Relaxed surfaces of NiPt3 (Pm-3m)

Miller indices refer to the conventional cell with roughly a = 3.9 Å. A slab's termination, or an adsorbate's site, needn't be the most stable one. Unless it was free, the lattice is the bulk crystal's, which may come from another functional.

A (111) slab (4 Ni and 12 Pt atoms), relaxed in r2SCAN:
16
Lattice="5.4458 0 0 -2.7229 4.7162 0 0 0 20.8897" pbc="T T F"
Ni 0 0 7.131
Pt -1.347 2.366 7.125
Pt 1.347 2.366 7.125
Pt 0 4.7 7.125
Ni 0 3.144 9.269
Pt 1.366 0.789 9.356
Pt 4.079 0.789 9.356
Pt 2.723 3.138 9.356
Pt 0 1.578 11.533
Pt -1.356 3.927 11.533
Pt 1.356 3.927 11.533
Ni 2.723 1.572 11.622
Ni 0 0 13.758
Pt 2.723 0.017 13.765
Pt 1.376 2.35 13.765
Pt 4.07 2.35 13.765

A (111) slab with H2O added as an adsorbate (2 H, 12 Ni, 1 O and 36 Pt atoms, net moment 0.1 μB), relaxed in r2SCAN with the first 24 atoms held:
51
Lattice="0 9.4324 0 -8.1687 4.7162 0 0 0 20.8897" pbc="T T F"
Ni 0 0 5.881
Pt -4.099 2.366 5.875
Pt -1.347 2.366 5.875
Pt -5.446 4.7 5.875
Ni -2.723 4.716 5.881
Pt 0 4.7 5.875
Pt -6.822 7.083 5.875
Pt -4.07 7.083 5.875
Pt -1.376 7.083 5.875
Ni -5.446 9.432 5.881
Pt -2.723 9.416 5.875
Pt -6.793 11.799 5.875
Ni -5.446 3.144 8.019
Ni 0 3.144 8.019
Ni -2.723 7.86 8.019
Pt -1.366 0.789 8.106
Pt -2.723 3.138 8.106
Pt -6.802 5.505 8.106
Pt -4.089 5.505 8.106
Pt -1.356 5.505 8.106
Pt -5.446 7.855 8.106
Pt 0 7.855 8.106
Pt -6.812 10.221 8.106
Pt -4.079 10.221 8.106
Pt 0 1.572 10.299
Pt -6.806 3.931 10.297
Pt -4.089 3.926 10.279
Pt -1.353 3.929 10.279
Pt -2.725 6.299 10.278
Pt -6.815 8.645 10.279
Pt -4.079 8.642 10.279
Pt -1.362 8.647 10.297
Pt -5.444 11.015 10.278
Ni -2.722 1.573 10.358
Ni -5.447 6.289 10.358
Ni 0 6.293 10.353
Pt -4.077 2.357 12.521
Pt -1.39 2.367 12.508
Pt -5.428 4.742 12.51
Ni -2.723 4.721 12.51
Pt 0 4.732 12.519
Pt -6.779 7.083 12.508
Pt -4.091 7.074 12.521
Pt -1.352 7.052 12.511
Ni -5.445 9.438 12.51
Pt -2.741 9.458 12.51
Pt -6.817 11.768 12.511
Ni 0 0.017 12.62
O 0 9.375 14.7
H -0.77 8.824 14.904
H -7.398 13.54 14.904

A (111) slab with NH3 added as an adsorbate (3 H, 1 N, 12 Ni and 36 Pt atoms), relaxed in r2SCAN with the first 24 atoms held:
52
Lattice="0 9.4324 0 -8.1687 4.7162 0 0 0 20.8897" pbc="T T F"
Ni 0 0 5.881
Pt -4.099 2.366 5.875
Pt -1.347 2.366 5.875
Pt -5.446 4.7 5.875
Ni -2.723 4.716 5.881
Pt 0 4.7 5.875
Pt -6.822 7.083 5.875
Pt -4.07 7.083 5.875
Pt -1.376 7.083 5.875
Ni -5.446 9.432 5.881
Pt -2.723 9.416 5.875
Pt -6.793 11.799 5.875
Ni -5.446 3.144 8.019
Ni 0 3.144 8.019
Ni -2.723 7.86 8.019
Pt -1.366 0.789 8.106
Pt -2.723 3.138 8.106
Pt -6.802 5.505 8.106
Pt -4.089 5.505 8.106
Pt -1.356 5.505 8.106
Pt -5.446 7.855 8.106
Pt 0 7.855 8.106
Pt -6.812 10.221 8.106
Pt -4.079 10.221 8.106
Pt 0 1.57 10.301
Pt -6.809 3.931 10.301
Pt -4.091 3.924 10.278
Pt -1.353 3.928 10.278
Pt -2.725 6.297 10.278
Pt -6.816 8.644 10.278
Pt -4.078 8.64 10.278
Pt -1.36 8.647 10.301
Pt -5.444 11.013 10.278
Ni -2.722 1.571 10.353
Ni -5.447 6.288 10.353
Ni 0 6.29 10.353
Pt -4.078 2.354 12.522
Pt -1.394 2.366 12.506
Pt -5.423 4.74 12.506
Ni -2.723 4.716 12.51
Pt 0 4.724 12.522
Pt -1.352 7.042 12.506
Pt -6.775 7.082 12.506
Pt -4.091 7.071 12.522
Ni -5.446 9.432 12.51
Pt -2.746 9.456 12.506
Pt -6.817 11.759 12.506
Ni 0 0 12.66
N 0 0 14.676
H 0 0.952 15.028
H -7.344 4.24 15.028
H -0.825 8.956 15.028
